Relaxed structures: P-3m1 MgCl2(0001) on P-1 In4Sn3O12(01-1)

7 cells of MgCl2(0001) on 1 of In4Sn3O12(01-1), with [1-100] along [100]; the film is strained by +0.0% and −1.3% in the plane and +0.6% along its normal. The learned potential PET-MAD placed the film on the substrate, for up to three pairs of terminations. DFT then relaxed up to 6 Å on each side of the interface, with the rest of the substrate held and the rest of the film rigid, and the same atoms of each slab alone.

The interface (56 Cl, 32 In, 28 Mg, 96 O and 24 Sn atoms), relaxed in r2SCAN+rVV10:
236
Lattice="6.1776 0 0 -3.0839 12.6525 0 0 0 60.48" pbc="T T F"
O -0.537 9.841 7.496
O -0.319 6.119 7.737
O 2.554 8.165 7.692
O 2.652 11.388 7.914
O -0.229 3.133 7.962
O 2.622 4.428 8.001
In -1.493 8.031 8.283
O 1.015 0.753 8.373
Sn 1.66 2.678 8.53
Sn 4.676 4.647 8.501
Sn -1.579 11.306 8.518
In 5.01 0.622 8.62
In 1.66 6.465 8.551
In 1.424 9.781 8.563
O 3.591 2.14 8.971
O 0.275 11.827 9.147
O 3.774 6.385 9.338
O 0.409 8.098 9.552
O -2.11 9.632 9.58
O 1.381 2.698 10.54
O 4.867 4.27 10.482
O 1.464 5.96 10.72
O 5.053 0.69 10.78
O 1.71 10.177 10.852
O -1.807 11.826 11.02
In 3.817 2.563 11.197
In 0.399 11.731 11.312
In 3.542 5.998 11.433
Sn 0.72 7.905 11.546
Sn 3.606 9.855 11.502
Sn 0.678 1.048 11.638
In 0.519 4.419 11.727
O 2.798 7.976 11.859
O -0.611 9.429 12.057
O -0.721 6.425 12.208
O 2.695 1.104 12.255
O 2.88 4.139 12.377
O -0.46 2.64 12.473
O 0.616 11.608 13.425
O 3.421 10.103 13.52
O 0.537 0.468 13.635
O 0.836 7.831 13.693
O 0.717 4.874 13.867
O 3.47 6.267 14.098
In -0.4 9.856 14.191
Sn 2.545 0.568 14.298
Sn -0.62 6.394 14.325
Sn 2.652 4.388 14.407
In 2.726 8.268 14.496
In -0.271 2.489 14.554
O 1.902 2.479 14.735
In 2.477 11.666 14.66
O 4.562 4.045 15.017
O 4.377 0.963 15.064
O -1.372 8.28 15.144
O -1.15 11.539 15.372
O 1.443 9.921 15.47
O -0.311 6.175 16.329
O 2.283 4.557 16.426
O -0.16 2.481 16.735
O 2.505 7.816 16.655
O 2.748 12.051 16.782
O 2.314 0.964 17.064
In 4.834 4.429 17.139
In 4.488 0.954 17.245
In -1.593 7.828 17.303
Sn -1.52 11.708 17.392
Sn 1.672 2.875 17.501
Sn 1.752 9.702 17.474
In 1.532 6.239 17.608
O -2.337 9.829 17.701
O 0.415 11.222 17.932
O 0.296 8.264 18.106
O 3.679 2.975 18.164
O 3.889 5.993 18.278
O 0.517 4.488 18.374
O 4.71 0.797 19.328
O -1.745 11.945 19.423
O 1.548 2.31 19.538
O 1.847 9.673 19.596
O 1.728 6.716 19.77
O -1.697 8.109 20.001
In 0.611 11.698 20.093
Sn 3.556 2.41 20.201
Sn 0.391 8.236 20.228
Sn 3.663 6.23 20.309
In -2.441 10.109 20.399
In 0.74 4.331 20.457
In 0.394 0.856 20.563
O 2.913 4.321 20.638
O -0.605 5.887 20.92
O 5.388 2.804 20.967
O -0.361 10.122 21.047
O 2.945 0.728 21.275
O 2.454 11.763 21.372
O 0.7 8.017 22.232
O 3.293 6.399 22.329
O 0.851 4.322 22.637
O 3.515 9.658 22.557
O 0.666 1.24 22.685
O 3.325 2.806 22.967
In -0.333 6.271 23.042
In -0.679 2.796 23.148
In -0.582 9.67 23.205
Sn 2.575 0.897 23.295
Sn 2.683 4.717 23.404
Sn 2.763 11.544 23.377
In 2.543 8.081 23.511
O -1.326 11.67 23.604
O 4.51 0.411 23.835
O 1.307 10.106 24.009
O 4.69 4.817 24.067
O -1.278 7.834 24.181
O 1.528 6.33 24.277
O -0.496 2.65 25.235
O 2.345 1.155 25.32
O 2.53 4.18 25.446
O 2.869 11.505 25.488
O 2.758 8.522 25.643
O -0.646 9.956 25.845
In 4.703 0.879 25.977
Sn 4.549 4.232 26.072
Sn 1.428 10.045 26.146
Sn -1.462 8.083 26.194
In -1.395 11.941 26.253
In 1.733 6.186 26.39
In 1.41 2.725 26.521
O 3.953 6.109 26.692
O 0.425 7.738 26.849
O 0.165 4.586 26.948
O 0.682 11.984 26.972
O 0.351 1.018 27.219
O 3.831 2.594 27.182
O -1.925 8.308 28.109
O 1.731 9.838 28.131
O -1.638 11.539 28.337
O 1.869 6.09 28.549
O 1.628 3.137 28.77
In 0.227 4.668 29.12
Sn 3.722 6.619 29.148
In 0.709 8.158 29.106
In 0.479 11.473 29.132
Sn 0.552 0.621 29.19
Sn 3.559 2.608 29.199
O 4.223 4.523 29.351
In 3.636 9.905 29.394
O 2.597 0.836 29.685
O 5.431 2.097 29.732
O -0.523 6.565 29.779
O 2.463 11.801 29.95
O -0.41 9.774 30.005
O 2.675 8.094 30.173
Cl 3.554 2.681 32.535
Cl 0.497 4.481 32.496
Cl 0.5 0.862 32.583
Cl 3.574 6.26 32.58
Cl 0.475 8.097 32.616
Cl 3.574 9.934 32.622
Cl 0.481 11.723 32.616
Mg -0.536 2.676 33.902
Mg -0.541 6.305 33.942
Mg 2.535 8.098 33.935
Mg 2.544 0.853 33.972
Mg 2.551 4.487 33.953
Mg -0.538 9.905 33.974
Mg 2.539 11.715 33.984
Cl 4.612 0.906 35.328
Cl 1.517 2.691 35.309
Cl 4.634 4.466 35.3
Cl 1.516 6.266 35.327
Cl -1.592 8.085 35.34
Cl 1.517 9.903 35.361
Cl -1.574 11.724 35.368
Cl 2.501 0.876 38.45
Cl -0.587 2.683 38.45
Cl 2.502 4.491 38.45
Cl -0.586 6.298 38.45
Cl 2.504 8.106 38.45
Cl -0.584 9.913 38.45
Cl 2.505 11.721 38.45
Mg 4.563 0.876 39.825
Mg 1.475 2.684 39.825
Mg 4.565 4.491 39.825
Mg 1.476 6.299 39.825
Mg -1.612 8.106 39.825
Mg 1.478 9.914 39.825
Mg -1.61 11.721 39.825
Cl 0.449 0.875 41.2
Cl 3.538 2.683 41.2
Cl 0.45 4.49 41.2
Cl 3.54 6.298 41.2
Cl 0.452 8.105 41.2
Cl 3.541 9.913 41.2
Cl 0.453 11.72 41.2
Cl 2.501 0.876 44.328
Cl -0.587 2.683 44.328
Cl 2.502 4.491 44.328
Cl -0.586 6.298 44.328
Cl 2.504 8.106 44.328
Cl -0.584 9.913 44.328
Cl 2.505 11.721 44.328
Mg 4.563 0.876 45.703
Mg 1.475 2.684 45.703
Mg 4.565 4.491 45.703
Mg 1.476 6.299 45.703
Mg -1.612 8.106 45.703
Mg 1.478 9.914 45.703
Mg -1.61 11.721 45.703
Cl 0.449 0.875 47.079
Cl 3.538 2.683 47.079
Cl 0.45 4.49 47.079
Cl 3.54 6.298 47.079
Cl 0.452 8.105 47.079
Cl 3.541 9.913 47.079
Cl 0.453 11.72 47.079
Cl 2.521 0.873 50.175
Cl -0.568 2.681 50.175
Cl 2.522 4.488 50.175
Cl -0.566 6.296 50.175
Cl 2.523 8.103 50.175
Cl -0.565 9.911 50.175
Cl 2.525 11.718 50.175
Mg 4.583 0.874 51.548
Mg 1.495 2.682 51.548
Mg 4.585 4.489 51.548
Mg 1.496 6.297 51.548
Mg -1.592 8.104 51.548
Mg 1.498 9.912 51.548
Mg -1.59 11.719 51.548
Cl 0.466 0.874 52.935
Cl 3.555 2.682 52.935
Cl 0.467 4.489 52.935
Cl 3.556 6.297 52.935
Cl 0.468 8.104 52.935
Cl 3.558 9.912 52.935
Cl 0.47 11.719 52.935

The strained slab of P-3m1 MgCl2(0001) alone (56 Cl and 28 Mg atoms), relaxed in r2SCAN+rVV10:
84
Lattice="6.1776 0 0 -3.0839 12.6525 0 0 0 33.6" pbc="T T F"
Cl 0.43 0.884 6.608
Cl 3.52 2.693 6.609
Cl 0.432 4.498 6.609
Cl 3.522 6.307 6.607
Cl 0.436 8.112 6.609
Cl 3.524 9.922 6.607
Cl 0.434 11.729 6.608
Mg 2.492 0.886 7.993
Mg -0.597 2.693 7.995
Mg 2.493 4.502 7.994
Mg -0.595 6.307 7.994
Mg 2.492 8.118 7.991
Mg -0.595 9.924 7.994
Mg 2.496 11.731 7.993
Cl 4.555 0.883 9.368
Cl 1.466 2.692 9.369
Cl 4.556 4.498 9.369
Cl 1.469 6.307 9.369
Cl -1.621 8.115 9.367
Cl 1.469 9.922 9.368
Cl -1.618 11.729 9.368
Cl 2.474 0.886 12.507
Cl -0.614 2.694 12.507
Cl 2.476 4.501 12.507
Cl -0.613 6.309 12.507
Cl 2.477 8.116 12.507
Cl -0.611 9.924 12.507
Cl 2.478 11.731 12.507
Mg 4.537 0.887 13.883
Mg 1.448 2.694 13.883
Mg 4.538 4.502 13.883
Mg 1.45 6.309 13.883
Mg -1.638 8.117 13.883
Mg 1.451 9.924 13.883
Mg -1.637 11.732 13.883
Cl 0.422 0.886 15.258
Cl 3.512 2.693 15.258
Cl 0.424 4.501 15.258
Cl 3.513 6.309 15.258
Cl 0.425 8.116 15.258
Cl 3.514 9.924 15.258
Cl 0.426 11.731 15.258
Cl 2.474 0.886 18.385
Cl -0.614 2.694 18.385
Cl 2.476 4.501 18.385
Cl -0.613 6.309 18.385
Cl 2.477 8.116 18.385
Cl -0.611 9.924 18.385
Cl 2.478 11.731 18.385
Mg 4.537 0.887 19.761
Mg 1.448 2.694 19.761
Mg 4.538 4.502 19.761
Mg 1.45 6.309 19.761
Mg -1.638 8.117 19.761
Mg 1.451 9.924 19.761
Mg -1.637 11.732 19.761
Cl 0.422 0.886 21.136
Cl 3.512 2.693 21.136
Cl 0.424 4.501 21.136
Cl 3.513 6.309 21.136
Cl 0.425 8.116 21.136
Cl 3.514 9.924 21.136
Cl 0.426 11.731 21.136
Cl 2.494 0.884 24.233
Cl -0.594 2.692 24.233
Cl 2.495 4.499 24.233
Cl -0.593 6.307 24.233
Cl 2.497 8.114 24.233
Cl -0.592 9.922 24.233
Cl 2.498 11.729 24.233
Mg 4.556 0.885 25.606
Mg 1.468 2.692 25.606
Mg 4.558 4.5 25.606
Mg 1.47 6.307 25.606
Mg -1.618 8.115 25.606
Mg 1.471 9.922 25.606
Mg -1.617 11.73 25.606
Cl 0.439 0.885 26.993
Cl 3.528 2.693 26.993
Cl 0.44 4.5 26.993
Cl 3.53 6.308 26.993
Cl 0.442 8.115 26.993
Cl 3.531 9.922 26.993
Cl 0.443 11.73 26.993

The interface (56 Cl, 32 In, 28 Mg, 96 O and 24 Sn atoms), relaxed in r2SCAN+rVV10:
236
Lattice="6.1776 0 0 -3.0839 12.6525 0 0 0 60.48" pbc="T T F"
O 1.531 2.589 7.521
O 4.722 4.396 7.543
O 4.942 0.688 7.752
O 1.516 6.141 7.802
O 1.77 10.111 7.88
O -1.668 11.743 7.987
In 3.746 2.611 8.227
In 0.521 11.776 8.343
Sn 0.649 1.051 8.524
In 0.521 4.355 8.487
In 3.568 5.914 8.522
Sn 3.651 9.95 8.565
Sn 0.87 7.894 8.661
O 2.971 8.017 8.814
O -0.567 9.37 8.809
O -0.71 6.542 9.233
O 2.708 1.037 9.289
O -0.469 2.642 9.432
O 2.76 4.134 9.425
O 0.648 11.524 10.43
O 0.536 0.423 10.575
O 3.533 10.114 10.572
O 0.865 7.939 10.721
O 0.671 4.87 10.862
O 3.451 6.263 11.077
In -0.366 9.849 11.222
Sn 2.537 0.562 11.283
Sn -0.624 6.369 11.318
Sn 2.596 4.374 11.423
In -0.29 2.516 11.513
In 2.767 8.273 11.531
In 2.489 11.691 11.675
O 1.863 2.454 11.753
O 4.521 4.035 12.03
O 4.378 0.945 12.057
O -1.347 8.265 12.151
O -1.13 11.54 12.385
O 1.496 9.928 12.481
O -0.311 6.175 13.336
O 2.283 4.557 13.434
O -0.16 2.481 13.742
O 2.505 7.816 13.662
O 2.748 12.051 13.789
O 2.314 0.964 14.071
In 4.834 4.429 14.146
In 4.488 0.954 14.252
In -1.593 7.828 14.31
Sn -1.52 11.708 14.399
Sn 1.672 2.875 14.508
Sn 1.752 9.702 14.481
In 1.532 6.239 14.615
O -2.337 9.829 14.708
O 0.415 11.222 14.939
O 0.296 8.264 15.113
O 3.679 2.975 15.171
O 3.889 5.993 15.286
O 0.517 4.488 15.381
O 4.71 0.797 16.335
O -1.745 11.945 16.43
O 1.548 2.31 16.545
O 1.847 9.673 16.603
O 1.728 6.716 16.777
O -1.697 8.109 17.008
In 0.611 11.698 17.101
Sn 3.556 2.41 17.208
Sn 0.391 8.236 17.235
Sn 3.663 6.23 17.317
In -2.441 10.109 17.406
In 0.74 4.331 17.464
In 0.394 0.856 17.57
O 2.913 4.321 17.645
O -0.605 5.887 17.927
O 5.388 2.804 17.974
O -0.361 10.122 18.054
O 2.945 0.728 18.282
O 2.454 11.763 18.38
O 0.7 8.017 19.239
O 3.293 6.399 19.337
O 0.851 4.322 19.645
O 3.515 9.658 19.565
O 0.666 1.24 19.692
O 3.325 2.806 19.974
In -0.333 6.271 20.049
In -0.679 2.796 20.155
In -0.582 9.67 20.213
Sn 2.575 0.897 20.302
Sn 2.683 4.717 20.411
Sn 2.763 11.544 20.384
In 2.543 8.081 20.518
O -1.326 11.67 20.611
O 4.51 0.411 20.842
O 1.307 10.106 21.016
O 4.69 4.817 21.074
O -1.278 7.834 21.189
O 1.528 6.33 21.284
O -0.456 2.639 22.238
O 2.349 1.134 22.333
O 2.559 4.152 22.448
O 2.858 11.515 22.506
O 2.739 8.558 22.68
O -0.686 9.951 22.911
In 4.706 0.887 23.004
Sn 4.567 4.252 23.111
Sn 1.402 10.078 23.138
Sn -1.504 8.072 23.22
In -1.43 11.951 23.309
In 1.75 6.173 23.367
In 1.405 2.698 23.473
O 3.924 6.162 23.548
O 0.406 7.729 23.83
O 0.221 4.646 23.877
O 0.65 11.964 23.957
O 3.956 2.57 24.185
O 0.371 0.952 24.283
O 1.657 9.85 25.138
O -1.898 8.239 25.232
O -1.678 11.511 25.467
O 1.714 3.083 25.594
O 1.86 6.186 25.56
O 4.37 4.671 25.862
In 0.663 8.101 25.953
In 0.353 4.621 26.088
In 0.394 11.5 26.086
Sn 3.643 2.746 26.194
Sn 0.699 0.752 26.298
Sn 3.698 6.568 26.331
In 3.522 9.925 26.396
O 2.8 0.855 26.531
O 5.558 2.225 26.759
O 2.293 11.817 26.927
O -0.481 6.714 27.039
O -0.406 9.682 27.081
O 2.509 8.264 27.202
O 3.466 2.994 28.185
O 0.521 4.488 28.16
O 3.514 6.075 28.306
O 0.8 0.566 28.371
O -2.463 10.425 28.948
O 0.216 11.761 28.887
Sn 2.314 11.919 28.98
In 2.679 1.21 29.112
In -0.461 2.789 29.092
Sn -0.593 6.079 29.073
Sn -0.506 9.835 29.099
In 2.628 7.979 29.297
In 2.481 4.515 29.367
O -1.364 8.01 29.617
O 1.348 9.582 29.749
O 4.746 1.023 29.81
O 1.287 6.401 29.863
O 1.506 2.735 30.057
O 4.715 4.547 30.084
Cl 2.502 0.872 32.531
Cl 2.532 8.115 32.548
Cl -0.597 9.943 32.518
Cl 2.524 11.737 32.494
Cl -0.599 2.708 32.585
Cl 2.499 4.543 32.589
Cl -0.58 6.343 32.616
Mg 4.567 0.91 33.906
Mg 1.464 2.706 33.903
Mg 4.572 4.516 33.943
Mg 1.489 9.94 33.878
Mg -1.603 11.748 33.929
Mg 1.471 6.32 33.971
Mg -1.602 8.12 33.959
Cl 0.449 0.881 35.298
Cl 3.514 2.691 35.304
Cl 0.448 4.504 35.338
Cl 3.534 6.331 35.346
Cl 0.472 8.173 35.313
Cl 3.541 9.947 35.291
Cl 0.475 11.736 35.277
Cl 4.525 0.902 38.425
Cl 1.437 2.709 38.425
Cl 4.527 4.517 38.425
Cl 1.438 6.324 38.425
Cl -1.65 8.132 38.425
Cl 1.44 9.939 38.425
Cl -1.648 11.747 38.425
Mg 0.41 0.902 39.801
Mg 3.499 2.71 39.801
Mg 0.411 4.517 39.801
Mg 3.501 6.325 39.801
Mg 0.413 8.132 39.801
Mg 3.502 9.94 39.801
Mg 0.414 11.747 39.801
Cl 2.473 0.901 41.176
Cl -0.615 2.709 41.176
Cl 2.475 4.516 41.176
Cl -0.614 6.324 41.176
Cl 2.476 8.131 41.176
Cl -0.612 9.939 41.176
Cl 2.477 11.746 41.176
Cl 4.525 0.902 44.303
Cl 1.437 2.709 44.303
Cl 4.527 4.517 44.303
Cl 1.438 6.324 44.303
Cl -1.65 8.132 44.303
Cl 1.44 9.939 44.303
Cl -1.648 11.747 44.303
Mg 0.41 0.902 45.679
Mg 3.499 2.71 45.679
Mg 0.411 4.517 45.679
Mg 3.501 6.325 45.679
Mg 0.413 8.132 45.679
Mg 3.502 9.94 45.679
Mg 0.414 11.747 45.679
Cl 2.473 0.901 47.054
Cl -0.615 2.709 47.054
Cl 2.475 4.516 47.054
Cl -0.614 6.324 47.054
Cl 2.476 8.131 47.054
Cl -0.612 9.939 47.054
Cl 2.477 11.746 47.054
Cl 4.545 0.899 50.151
Cl 1.457 2.707 50.151
Cl 4.546 4.514 50.151
Cl 1.458 6.322 50.151
Cl -1.63 8.13 50.151
Cl 1.46 9.937 50.151
Cl -1.629 11.745 50.151
Mg 0.43 0.9 51.524
Mg 3.519 2.708 51.524
Mg 0.431 4.515 51.524
Mg 3.521 6.323 51.524
Mg 0.433 8.13 51.524
Mg 3.522 9.938 51.524
Mg 0.434 11.745 51.524
Cl 2.49 0.901 52.911
Cl -0.598 2.708 52.911
Cl 2.491 4.516 52.911
Cl -0.597 6.323 52.911
Cl 2.493 8.13 52.911
Cl -0.595 9.938 52.911
Cl 2.494 11.745 52.911
